Relaxed point defects in MnCoGe (Pnma)

Each is one defect in a periodic cell, named by the atoms that it adds and removes. Nearby atoms may have rearranged, and its site needn't be the most stable one. Unless it was free, the lattice is the bulk crystal's, which may come from another functional.

One Mn vacancy (Co24Ge24Mn23, net moment 93.4 μB), relaxed in r2SCAN:
71
Lattice="5.9036 3.8279 6.8895 5.9036 -3.8279 -6.8895 0 15.3118 6.8895" pbc="T T T"
Co 5.958 -2.866 -5.672
Ge 7.189 -0.978 -4.332
Co 4.914 -0.979 -3.871
Co 6.905 0.947 -3.035
Ge 4.571 0.948 -2.65
Mn 8.734 -0.98 -2.201
Mn 2.849 -0.926 -2.096
Mn 5.854 2.83 -1.356
Mn 5.815 6.697 -1.371
Ge 1.518 0.961 -0.753
Ge 7.678 0.959 -0.786
Ge 7.494 4.776 -0.811
Co 3.879 0.958 -0.424
Co 3.914 4.803 -0.423
Co 2.014 2.91 0.373
Co 7.921 2.879 0.412
Co 7.909 6.678 0.398
Ge 10.243 2.718 0.72
Ge 4.321 2.871 0.781
Ge 4.308 6.73 0.775
Mn 6.014 0.962 1.305
Mn 5.973 4.8 1.348
Mn 5.971 8.627 1.318
Mn 8.973 4.736 2.076
Mn 3.023 4.775 2.059
Mn 8.924 8.627 2.09
Mn 3.063 8.661 2.053
Ge 7.254 2.881 2.639
Ge 1.363 6.701 2.597
Ge 7.26 6.689 2.634
Ge 7.192 10.569 2.564
Co 4.94 2.89 3.029
Co 4.941 6.707 3.025
Co 10.871 6.681 3.026
Co 4.906 10.575 3.019
Co 0.958 8.605 3.832
Co 6.849 8.64 3.807
Co 6.798 12.453 3.803
Co 6.796 4.789 3.877
Ge 4.478 4.795 4.249
Ge 4.545 8.634 4.219
Ge 10.455 8.595 4.234
Ge 4.508 12.459 4.277
Mn 2.858 6.742 4.739
Mn 8.752 10.532 4.71
Mn 8.772 6.674 4.787
Mn 2.853 10.51 4.766
Mn 5.865 6.747 5.489
Mn 5.811 10.536 5.527
Mn 5.846 14.394 5.54
Ge 7.518 8.644 6.043
Ge 7.507 12.452 6.04
Ge 1.605 12.413 6.063
Co 3.918 8.534 6.478
Co 3.903 12.427 6.498
Co 9.824 12.528 6.464
Co 7.918 10.553 7.255
Co 2.009 14.326 7.269
Co 7.925 14.342 7.277
Ge 10.243 14.513 7.607
Ge 4.3 10.499 7.684
Ge 4.313 14.364 7.683
Mn 5.977 8.605 8.203
Mn 5.988 12.433 8.204
Mn 2.973 16.276 8.935
Mn 8.977 16.273 8.979
Ge 7.263 14.351 9.499
Co 4.959 14.342 9.914
Co 6.838 16.26 10.715
Ge 4.525 16.265 11.09
Mn 5.861 18.137 12.38

One Co vacancy (Co23Ge24Mn24, net moment 95.7 μB), relaxed in r2SCAN:
71
Lattice="5.9036 3.8279 6.8895 5.9036 -3.8279 -6.8895 0 15.3118 6.8895" pbc="T T T"
Mn 5.975 -2.878 -5.537
Ge 7.245 -1.082 -4.153
Co 4.935 -0.937 -3.859
Co 6.847 0.915 -3.044
Ge 4.535 0.962 -2.633
Mn 2.894 -0.99 -2.101
Mn 8.814 -0.919 -2.091
Mn 5.816 2.867 -1.329
Mn 5.83 6.699 -1.347
Ge 1.591 0.951 -0.819
Ge 7.494 0.961 -0.809
Ge 7.505 4.795 -0.816
Co 3.891 0.953 -0.404
Co 9.801 0.959 -0.405
Co 3.897 4.776 -0.397
Co 1.973 2.845 0.436
Co 7.899 2.875 0.398
Co 7.908 6.71 0.4
Ge 4.294 2.858 0.818
Ge 10.206 2.878 0.799
Ge 4.298 6.709 0.798
Mn 5.996 0.958 1.342
Mn 5.984 4.786 1.339
Mn 6.01 8.649 1.355
Mn 3.01 4.754 2.098
Mn 8.936 4.794 2.099
Mn 3.017 8.603 2.081
Mn 8.924 8.641 2.095
Ge 7.271 2.872 2.64
Ge 1.353 6.679 2.632
Ge 7.259 6.72 2.638
Ge 7.244 10.643 2.736
Co 4.957 2.87 3.047
Co 4.956 6.713 3.028
Co 10.863 6.687 3.042
Co 4.931 10.506 3.015
Co 6.855 4.796 3.836
Co 0.955 8.601 3.84
Co 6.845 8.651 3.854
Ge 4.557 4.802 4.241
Ge 4.526 8.61 4.242
Ge 4.708 12.437 4.204
Ge 10.464 8.594 4.253
Mn 2.859 6.693 4.782
Mn 8.764 6.703 4.797
Mn 8.81 10.477 4.804
Mn 2.89 10.569 4.779
Mn 5.811 6.704 5.544
Mn 5.803 10.48 5.558
Mn 5.8 14.387 5.568
Ge 7.424 12.432 6.025
Ge 7.492 8.593 6.099
Ge 1.613 12.452 6.084
Co 3.942 12.443 6.449
Co 9.73 12.431 6.45
Co 3.899 8.622 6.48
Co 7.883 10.533 7.273
Co 7.876 14.335 7.265
Co 1.974 14.368 7.321
Ge 4.31 10.528 7.705
Ge 10.192 14.336 7.67
Ge 4.291 14.358 7.706
Mn 5.986 12.443 8.237
Mn 6.002 8.573 8.255
Mn 3.058 16.264 9.012
Mn 8.958 16.265 9.002
Ge 7.268 14.353 9.525
Co 4.956 14.348 9.935
Co 6.855 16.268 10.74
Ge 4.545 16.264 11.147
Mn 5.825 18.185 12.426

One Ge vacancy (Co24Ge23Mn24, net moment 99.4 μB), relaxed in r2SCAN:
71
Lattice="5.9036 3.8279 6.8895 5.9036 -3.8279 -6.8895 0 15.3118 6.8895" pbc="T T T"
Mn 5.942 -2.897 -5.573
Ge 7.209 -1.089 -4.096
Co 4.905 -0.94 -3.872
Co 6.843 0.954 -3.066
Ge 4.513 0.956 -2.625
Mn 2.874 -1.004 -2.09
Mn 8.866 -0.909 -2.128
Mn 5.814 6.69 -1.356
Mn 5.822 2.824 -1.336
Ge 7.482 0.857 -0.79
Ge 1.568 0.961 -0.82
Ge 7.488 4.77 -0.841
Co 9.779 0.926 -0.417
Co 3.856 0.96 -0.39
Co 3.878 4.788 -0.406
Co 7.873 2.817 0.364
Co 7.878 6.691 0.385
Co 1.946 2.87 0.468
Ge 4.282 2.872 0.808
Ge 10.171 2.85 0.789
Ge 4.256 6.721 0.772
Mn 5.96 0.952 1.338
Mn 5.978 4.785 1.323
Mn 5.981 8.638 1.346
Mn 2.999 4.739 2.117
Mn 8.923 4.789 2.096
Mn 3.018 8.585 2.098
Mn 8.903 8.646 2.105
Ge 1.334 6.695 2.548
Ge 7.292 2.856 2.625
Ge 7.243 6.717 2.627
Ge 7.194 10.635 2.797
Co 4.985 2.868 3.025
Co 4.929 6.713 3.007
Co 10.855 6.665 3.028
Co 4.876 10.485 2.979
Co 6.861 4.789 3.827
Co 0.952 8.587 3.811
Co 6.823 8.621 3.875
Ge 4.575 4.805 4.233
Ge 10.478 8.575 4.236
Ge 4.499 8.601 4.253
Ge 4.775 12.421 4.259
Mn 2.809 6.647 4.746
Mn 8.732 6.731 4.811
Mn 8.849 10.436 4.768
Mn 2.852 10.574 4.755
Co 7.337 12.427 5.003
Mn 5.808 6.733 5.549
Mn 5.783 10.482 5.563
Mn 5.777 14.365 5.564
Ge 1.57 12.45 6.084
Ge 7.48 8.669 6.156
Co 9.702 12.416 6.371
Co 3.873 8.601 6.487
Co 3.875 12.436 6.451
Co 7.79 13.897 7.044
Co 7.809 10.94 7.063
Co 1.934 14.38 7.359
Ge 10.132 14.298 7.638
Ge 4.281 10.53 7.692
Ge 4.275 14.343 7.687
Mn 5.993 12.435 8.095
Mn 5.934 8.565 8.259
Mn 3.048 16.258 9.022
Mn 9.012 16.257 9.07
Ge 7.283 14.318 9.445
Co 4.982 14.33 9.901
Co 6.885 16.231 10.7
Ge 4.557 16.247 11.105
Mn 5.804 18.173 12.424
